Relaxed structures from a DFT study of Ru on W's site at the 1/2⟨111⟩ 71° mixed dislocation in W (Im-3m)

They can include metastable forms and reference structures, such as a clean host or a free molecule. Learned potentials proposed many of the starting structures, and made any amorphous part.

The defect in the dipole's cell (RuW608), relaxed in PBEsol with the first 411 atoms held:
609
Lattice="37.532 0 -0.4553 1.2473 31.2353 0.4388 0 0 8.1959" pbc="T T T"
W 36.922 8.81 -0.157
W 25.342 1.913 -0.13
W 33.29 2.059 -0.055
W 29.279 4.149 -0.1
W 21.42 4.219 -0.142
W 37.208 4.397 -0.07
W 25.363 6.362 -0.116
W 33.159 6.452 -0.11
W 17.566 6.561 -0.118
W 29.231 8.595 -0.12
W 21.526 8.669 -0.101
W 17.797 11.057 -0.054
W 37.399 0.061 0.01
W 13.908 8.953 -0.039
W 6.756 9.249 0.12
W 10.371 11.446 0.058
W 6.653 13.708 0.131
W 2.994 11.273 0.212
W 22.564 31.059 0.244
W 3.523 6.744 0.343
W 30.574 30.956 0.372
W 3.838 2.419 0.469
W 34.691 28.949 0.456
W 7.911 0.322 0.568
W 7.907 4.784 0.565
W 15.943 0.062 0.672
W 20.04 2.066 0.737
W 11.978 2.424 0.666
W 35.546 11.012 0.735
W 27.98 1.911 0.811
W 24.043 4.155 0.781
W 31.907 4.207 0.823
W 16.131 4.413 0.751
W 27.957 6.356 0.797
W 20.171 6.474 0.792
W 35.771 6.537 0.798
W 12.288 6.76 0.789
W 24.091 8.611 0.802
W 31.803 8.641 0.783
W 16.423 8.842 0.838
W 20.313 10.959 0.836
W 35.968 2.169 0.872
W 12.826 11.303 0.92
W 16.62 13.393 0.892
W 16.709 17.959 0.935
W 9.076 9.259 1.008
W 9.16 13.718 0.997
W 12.926 15.843 0.955
W 9.161 18.182 1.005
W 5.337 20.39 1.029
W 12.977 20.359 0.983
W 1.452 22.523 1.033
W 16.852 22.491 0.982
W 9.16 22.655 1.008
W 13.052 24.835 1.013
W 5.264 24.85 1.003
W 1.271 26.945 0.972
W 17.036 26.93 1.043
W 9.16 27.111 1.008
W 5.193 29.272 0.968
W 13.122 29.267 1.047
W 5.451 11.428 1.072
W 1.678 13.475 1.123
W 5.385 15.907 1.051
W 1.591 18.018 1.079
W 21.138 28.942 1.104
W 1.912 8.925 1.174
W 25.244 30.956 1.188
W 2.36 4.516 1.311
W 6.277 6.861 1.318
W 33.258 31.059 1.315
W 2.561 0.18 1.399
W 6.558 2.53 1.437
W 37.383 29.07 1.386
W 10.575 0.283 1.526
W 14.682 2.297 1.61
W 10.719 4.663 1.593
W 22.698 1.971 1.667
W 30.627 1.967 1.747
W 26.66 4.128 1.707
W 18.784 4.309 1.671
W 34.549 4.293 1.742
W 22.768 6.404 1.702
W 30.556 6.389 1.712
W 14.949 6.658 1.708
W 26.66 8.584 1.707
W 18.968 8.748 1.732
W 34.368 8.715 1.682
W 11.452 9.096 1.848
W 15.3 11.17 1.795
W 15.421 15.735 1.838
W 7.911 11.514 1.931
W 11.654 13.638 1.864
W 7.902 15.95 1.929
W 11.69 18.141 1.892
W 15.507 20.279 1.878
W 7.886 20.421 1.924
W 4.017 22.598 1.932
W 11.729 22.629 1.912
W 15.649 24.765 1.923
W 7.863 24.883 1.917
W 3.912 27.032 1.891
W 11.777 27.084 1.933
W 7.839 29.327 1.903
W 4.376 9.074 2.019
W 4.16 13.613 1.998
W 4.102 18.114 1.963
W 15.78 29.173 1.978
W 19.877 31.177 2.043
W 0.517 11.131 2.072
W 27.909 30.916 2.146
W 0.861 6.637 2.158
W 35.952 31.177 2.249
W 5.245 0.282 2.342
W 1.129 2.289 2.257
W 5.096 4.655 2.27
W 9.261 2.533 2.429
W 13.256 0.18 2.469
W 17.369 2.176 2.541
W 9.531 6.867 2.54
W 25.342 1.913 2.602
W 29.279 4.149 2.632
W 21.42 4.219 2.59
W 13.451 4.529 2.555
W 25.363 6.362 2.616
W 33.159 6.452 2.622
W 17.566 6.561 2.614
W 29.231 8.595 2.612
W 21.526 8.669 2.631
W 36.922 8.81 2.575
W 37.399 0.061 2.742
W 33.29 2.059 2.677
W 37.208 4.397 2.662
W 13.908 8.953 2.693
W 17.797 11.057 2.678
W 14.137 13.515 2.74
W 10.371 11.446 2.79
W 10.42 15.925 2.807
W 14.206 18.062 2.78
W 6.628 18.173 2.849
W 10.435 20.409 2.82
W 6.588 22.644 2.835
W 14.294 22.57 2.815
W 2.66 24.786 2.824
W 10.456 24.877 2.831
W 6.541 27.09 2.815
W 2.529 29.18 2.769
W 10.478 29.326 2.844
W 6.756 9.249 2.852
W 2.994 11.273 2.944
W 6.653 13.708 2.863
W 2.88 15.809 2.904
W 2.798 20.323 2.869
W 14.401 27.02 2.856
W 18.451 29.062 2.905
W 22.564 31.059 2.976
W 3.523 6.744 3.075
W 30.574 30.956 3.104
W 3.838 2.419 3.201
W 34.69 28.949 3.188
W 7.911 0.322 3.3
W 7.907 4.784 3.297
W 15.943 0.062 3.404
W 11.978 2.424 3.398
W 27.98 1.911 3.543
W 20.04 2.066 3.469
W 24.043 4.155 3.513
W 16.131 4.413 3.483
W 27.957 6.356 3.529
W 20.171 6.474 3.524
W 35.771 6.537 3.53
W 12.288 6.76 3.521
W 24.091 8.611 3.534
W 31.803 8.641 3.515
W 35.546 11.012 3.467
W 35.968 2.169 3.604
W 31.907 4.207 3.555
W 16.423 8.842 3.57
W 20.313 10.959 3.568
W 16.62 13.393 3.624
W 9.076 9.259 3.741
W 12.826 11.303 3.652
W 9.16 13.718 3.729
W 12.926 15.843 3.687
W 16.709 17.959 3.667
W 9.161 18.182 3.737
W 12.977 20.359 3.715
W 16.852 22.491 3.714
W 9.16 22.655 3.74
W 13.052 24.835 3.745
W 5.264 24.85 3.735
W 1.271 26.945 3.704
W 9.16 27.111 3.74
W 5.193 29.272 3.7
W 5.451 11.428 3.804
W 5.385 15.907 3.783
W 1.591 18.018 3.811
W 5.337 20.39 3.761
W 1.452 22.523 3.765
W 17.036 26.93 3.775
W 21.138 28.942 3.835
W 13.122 29.267 3.779
W 1.912 8.925 3.906
W 1.678 13.475 3.855
W 25.244 30.956 3.92
W 2.36 4.516 4.043
W 6.277 6.861 4.05
W 33.258 31.059 4.047
W 2.561 0.18 4.131
W 37.383 29.07 4.118
W 6.558 2.53 4.169
W 10.576 0.283 4.258
W 14.682 2.297 4.342
W 10.719 4.663 4.325
W 22.698 1.971 4.399
W 26.66 4.128 4.439
W 18.784 4.309 4.403
W 22.768 6.404 4.434
W 30.556 6.389 4.444
W 14.949 6.658 4.44
W 26.66 8.584 4.439
W 34.368 8.715 4.414
W 30.627 1.967 4.479
W 34.549 4.293 4.474
W 18.968 8.748 4.464
W 15.3 11.17 4.526
W 11.452 9.096 4.58
W 11.655 13.638 4.596
W 15.421 15.735 4.57
W 11.69 18.141 4.624
W 15.507 20.279 4.61
W 11.729 22.629 4.644
W 7.863 24.883 4.649
W 3.912 27.032 4.623
W 7.839 29.327 4.635
W 7.911 11.514 4.663
W 4.16 13.613 4.73
W 7.902 15.95 4.661
W 4.102 18.114 4.695
W 7.886 20.421 4.656
W 4.017 22.598 4.664
W 15.649 24.765 4.655
W 11.777 27.084 4.665
W 15.78 29.173 4.71
W 4.376 9.074 4.751
W 0.517 11.131 4.804
W 19.877 31.177 4.775
W 0.861 6.637 4.89
W 27.908 30.916 4.878
W 1.129 2.289 4.989
W 5.096 4.655 5.002
W 35.952 31.177 4.981
W 5.245 0.282 5.074
W 13.256 0.18 5.201
W 9.261 2.533 5.161
W 25.342 1.913 5.334
W 17.369 2.176 5.273
W 21.42 4.219 5.322
W 13.451 4.529 5.287
W 25.363 6.362 5.348
W 17.566 6.561 5.346
W 9.53 6.866 5.272
W 29.231 8.595 5.344
W 36.922 8.81 5.307
W 33.29 2.059 5.409
W 29.279 4.149 5.364
W 37.207 4.397 5.394
W 33.159 6.452 5.354
W 21.526 8.669 5.363
W 13.908 8.953 5.425
W 17.797 11.057 5.41
W 37.399 0.061 5.474
W 10.371 11.446 5.522
W 14.137 13.515 5.472
W 10.42 15.925 5.539
W 14.206 18.062 5.511
W 14.294 22.57 5.547
W 6.541 27.09 5.547
W 2.529 29.18 5.501
W 6.756 9.249 5.584
W 6.653 13.708 5.595
W 2.88 15.809 5.636
W 6.628 18.173 5.581
W 2.798 20.323 5.601
W 10.435 20.409 5.552
W 6.588 22.644 5.567
W 2.66 24.786 5.556
W 10.456 24.877 5.563
W 14.401 27.02 5.588
W 18.451 29.062 5.637
W 10.478 29.326 5.576
W 2.994 11.273 5.676
W 22.564 31.059 5.708
W 3.523 6.744 5.807
W 30.574 30.956 5.836
W 3.838 2.419 5.933
W 34.69 28.949 5.92
W 7.911 0.322 6.032
W 7.907 4.784 6.029
W 15.943 0.062 6.136
W 11.978 2.424 6.13
W 20.04 2.066 6.201
W 24.043 4.155 6.245
W 16.131 4.413 6.215
W 31.803 8.641 6.246
W 35.546 11.012 6.199
W 27.98 1.911 6.275
W 35.968 2.169 6.336
W 31.907 4.207 6.287
W 27.957 6.356 6.261
W 20.171 6.474 6.256
W 35.771 6.537 6.262
W 12.288 6.76 6.253
W 24.091 8.611 6.266
W 16.423 8.842 6.302
W 20.313 10.959 6.3
W 12.826 11.303 6.384
W 16.62 13.393 6.356
W 12.926 15.843 6.419
W 16.709 17.959 6.399
W 12.977 20.359 6.447
W 16.852 22.491 6.446
W 1.271 26.945 6.436
W 5.193 29.272 6.432
W 9.076 9.26 6.472
W 5.451 11.428 6.536
W 9.16 13.718 6.46
W 5.385 15.907 6.515
W 1.591 18.018 6.543
W 9.161 18.182 6.469
W 5.337 20.39 6.493
W 1.452 22.523 6.497
W 9.16 22.655 6.472
W 13.052 24.835 6.477
W 5.264 24.85 6.467
W 17.036 26.93 6.507
W 9.16 27.111 6.472
W 13.122 29.267 6.511
W 1.912 8.925 6.638
W 1.678 13.475 6.587
W 21.138 28.942 6.567
W 25.244 30.956 6.652
W 2.36 4.516 6.775
W 6.277 6.861 6.782
W 33.258 31.059 6.779
W 2.561 0.18 6.863
W 6.558 2.53 6.901
W 37.383 29.07 6.85
W 10.575 0.283 6.99
W 22.698 1.971 7.132
W 14.682 2.297 7.074
W 18.784 4.309 7.135
W 10.719 4.663 7.057
W 34.368 8.715 7.146
W 30.627 1.967 7.211
W 26.66 4.128 7.171
W 34.549 4.293 7.206
W 22.768 6.404 7.166
W 30.556 6.389 7.176
W 14.949 6.658 7.172
W 26.66 8.584 7.171
W 18.968 8.748 7.196
W 11.452 9.096 7.312
W 15.3 11.17 7.259
W 11.654 13.638 7.328
W 15.421 15.735 7.302
W 15.507 20.279 7.342
W 7.911 11.514 7.395
W 7.902 15.95 7.393
W 4.102 18.114 7.427
W 11.69 18.141 7.356
W 7.886 20.421 7.388
W 4.017 22.598 7.396
W 11.729 22.629 7.376
W 15.649 24.765 7.387
W 7.863 24.883 7.381
W 3.912 27.032 7.355
W 11.777 27.084 7.397
W 15.78 29.173 7.442
W 7.839 29.327 7.367
W 4.376 9.074 7.483
W 0.517 11.131 7.536
W 4.16 13.613 7.462
W 19.877 31.177 7.507
W 0.861 6.637 7.622
W 27.909 30.916 7.61
W 1.129 2.289 7.721
W 5.096 4.655 7.734
W 35.952 31.177 7.713
W 5.245 0.282 7.806
W 13.256 0.18 7.933
W 9.261 2.532 7.893
W 17.369 2.176 8.005
W 13.451 4.529 8.019
W 9.531 6.866 8.004
W 14.137 13.515 8.204
W 14.206 18.062 8.244
W 2.529 29.18 8.234
W 10.42 15.925 8.271
W 6.628 18.173 8.313
W 2.798 20.323 8.333
W 10.435 20.409 8.284
W 6.588 22.644 8.299
W 14.294 22.57 8.279
W 2.66 24.786 8.288
W 10.456 24.877 8.295
W 14.401 27.02 8.32
W 6.541 27.09 8.279
W 10.478 29.326 8.308
W 2.88 15.809 8.368
W 18.451 29.062 8.369
W 33.021 10.917 -0.155
W 36.725 13.342 -0.213
W 25.386 10.831 -0.106
W 29.191 13.067 -0.135
W 21.614 13.178 -0.066
W 26.291 24.36 0.181
W 22.37 26.709 0.159
W 26.56 28.705 0.286
W 30.724 26.582 0.444
W 35.301 20.108 0.643
W 34.957 24.602 0.555
W 35.432 15.555 0.69
W 31.654 17.631 0.719
W 31.439 22.159 0.697
W 27.934 10.819 0.79
W 24.13 13.098 0.822
W 31.718 13.124 0.751
W 27.918 15.294 0.785
W 24.173 17.606 0.847
Ru 27.909 19.696 0.782
W 20.4 15.504 0.875
W 20.523 20.07 0.918
W 24.375 22.138 0.863
W 20.873 24.581 1.006
W 25.102 26.574 1.122
W 29.262 28.707 1.277
W 29.54 24.367 1.389
W 33.458 26.721 1.403
W 37.803 20.227 1.524
W 33.905 22.314 1.541
W 37.58 24.701 1.461
W 34.229 13.222 1.635
W 37.92 15.685 1.569
W 34.14 17.764 1.592
W 30.369 19.811 1.646
W 30.482 10.849 1.685
W 22.844 10.882 1.73
W 26.66 13.058 1.709
W 30.434 15.333 1.662
W 26.657 17.513 1.72
W 26.74 21.982 1.702
W 19.112 13.28 1.779
W 22.895 15.398 1.757
W 19.202 17.847 1.821
W 22.999 19.935 1.792
W 19.4 22.397 1.875
W 23.533 24.477 1.926
W 19.69 26.826 1.963
W 23.843 28.813 2.048
W 27.912 26.453 2.149
W 31.981 28.819 2.245
W 36.144 26.841 2.329
W 36.429 22.428 2.417
W 32.293 24.492 2.37
W 36.725 13.341 2.519
W 32.938 15.431 2.542
W 36.626 17.898 2.473
W 32.821 19.967 2.504
W 25.385 10.83 2.626
W 33.022 10.917 2.578
W 29.191 13.067 2.597
W 25.398 15.31 2.641
W 29.159 17.545 2.57
W 25.468 19.791 2.636
W 29.064 21.966 2.587
W 21.614 13.177 2.666
W 17.911 15.62 2.722
W 21.687 17.725 2.704
W 18.025 20.183 2.768
W 21.916 22.286 2.751
W 18.255 24.677 2.831
W 26.292 24.376 2.911
W 22.371 26.709 2.892
W 26.56 28.706 3.018
W 30.721 26.58 3.174
W 34.957 24.602 3.288
W 35.431 15.555 3.421
W 31.657 17.628 3.448
W 35.298 20.108 3.375
W 31.438 22.167 3.43
W 27.934 10.819 3.521
W 31.717 13.125 3.483
W 27.919 15.292 3.516
W 27.912 19.726 3.513
W 24.132 13.101 3.554
W 20.401 15.505 3.607
W 24.17 17.604 3.58
W 24.375 22.14 3.591
W 20.522 20.07 3.65
W 20.873 24.58 3.738
W 25.105 26.574 3.857
W 29.261 28.708 4.009
W 29.526 24.37 4.121
W 33.458 26.721 4.134
W 37.58 24.701 4.193
W 37.92 15.685 4.302
W 34.14 17.765 4.324
W 37.804 20.227 4.256
W 33.904 22.313 4.274
W 30.482 10.85 4.417
W 26.659 13.057 4.442
W 34.228 13.222 4.367
W 30.432 15.338 4.391
W 26.664 17.525 4.446
W 30.362 19.808 4.375
W 26.746 21.974 4.436
W 22.844 10.881 4.462
W 19.112 13.28 4.511
W 22.895 15.396 4.49
W 23.003 19.936 4.52
W 19.203 17.847 4.553
W 19.4 22.396 4.607
W 23.536 24.479 4.657
W 19.69 26.826 4.695
W 23.842 28.814 4.78
W 27.913 26.454 4.881
W 31.981 28.819 4.977
W 36.428 22.428 5.148
W 32.294 24.494 5.103
W 36.143 26.841 5.061
W 36.625 17.898 5.204
W 32.817 19.966 5.24
W 33.022 10.917 5.309
W 29.192 13.066 5.328
W 36.725 13.342 5.251
W 32.939 15.43 5.274
W 29.164 17.535 5.316
W 29.063 21.984 5.328
W 25.386 10.832 5.357
W 21.615 13.179 5.398
W 25.404 15.321 5.375
W 21.686 17.725 5.436
W 25.457 19.791 5.386
W 17.911 15.62 5.454
W 18.025 20.183 5.5
W 21.917 22.285 5.482
W 26.306 24.364 5.645
W 18.255 24.678 5.563
W 22.371 26.708 5.624
W 26.56 28.706 5.75
W 30.721 26.581 5.904
W 34.957 24.601 6.02
W 35.301 20.108 6.107
W 31.716 13.128 6.214
W 27.919 15.292 6.25
W 35.431 15.555 6.153
W 31.657 17.63 6.182
W 27.907 19.725 6.249
W 31.439 22.162 6.164
W 27.934 10.819 6.254
W 24.131 13.099 6.286
W 20.401 15.505 6.339
W 24.17 17.603 6.313
W 24.376 22.146 6.326
W 20.526 20.07 6.382
W 20.873 24.581 6.469
W 25.104 26.573 6.587
W 29.261 28.708 6.741
W 29.542 24.381 6.855
W 37.58 24.701 6.924
W 33.458 26.722 6.866
W 37.92 15.685 7.034
W 37.805 20.226 6.988
W 33.904 22.313 7.005
W 30.483 10.849 7.148
W 34.229 13.221 7.099
W 30.438 15.327 7.125
W 34.139 17.764 7.056
W 30.351 19.808 7.125
W 22.844 10.881 7.194
W 26.659 13.059 7.173
W 19.112 13.28 7.242
W 22.896 15.397 7.222
W 26.668 17.536 7.193
W 26.745 21.955 7.176
W 19.202 17.847 7.285
W 23 19.938 7.256
W 19.4 22.397 7.339
W 23.536 24.477 7.39
W 19.69 26.826 7.427
W 23.842 28.814 7.513
W 27.912 26.452 7.614
W 31.98 28.818 7.709
W 32.296 24.492 7.834
W 36.144 26.841 7.793
W 36.625 17.898 7.936
W 36.428 22.428 7.88
W 32.939 15.432 8.006
W 29.171 17.522 8.043
W 32.822 19.964 7.968
W 25.402 15.315 8.104
W 25.45 19.794 8.116
W 29.069 21.993 8.062
W 17.911 15.62 8.186
W 21.686 17.724 8.169
W 18.026 20.183 8.232
W 21.915 22.287 8.215
W 18.255 24.678 8.295
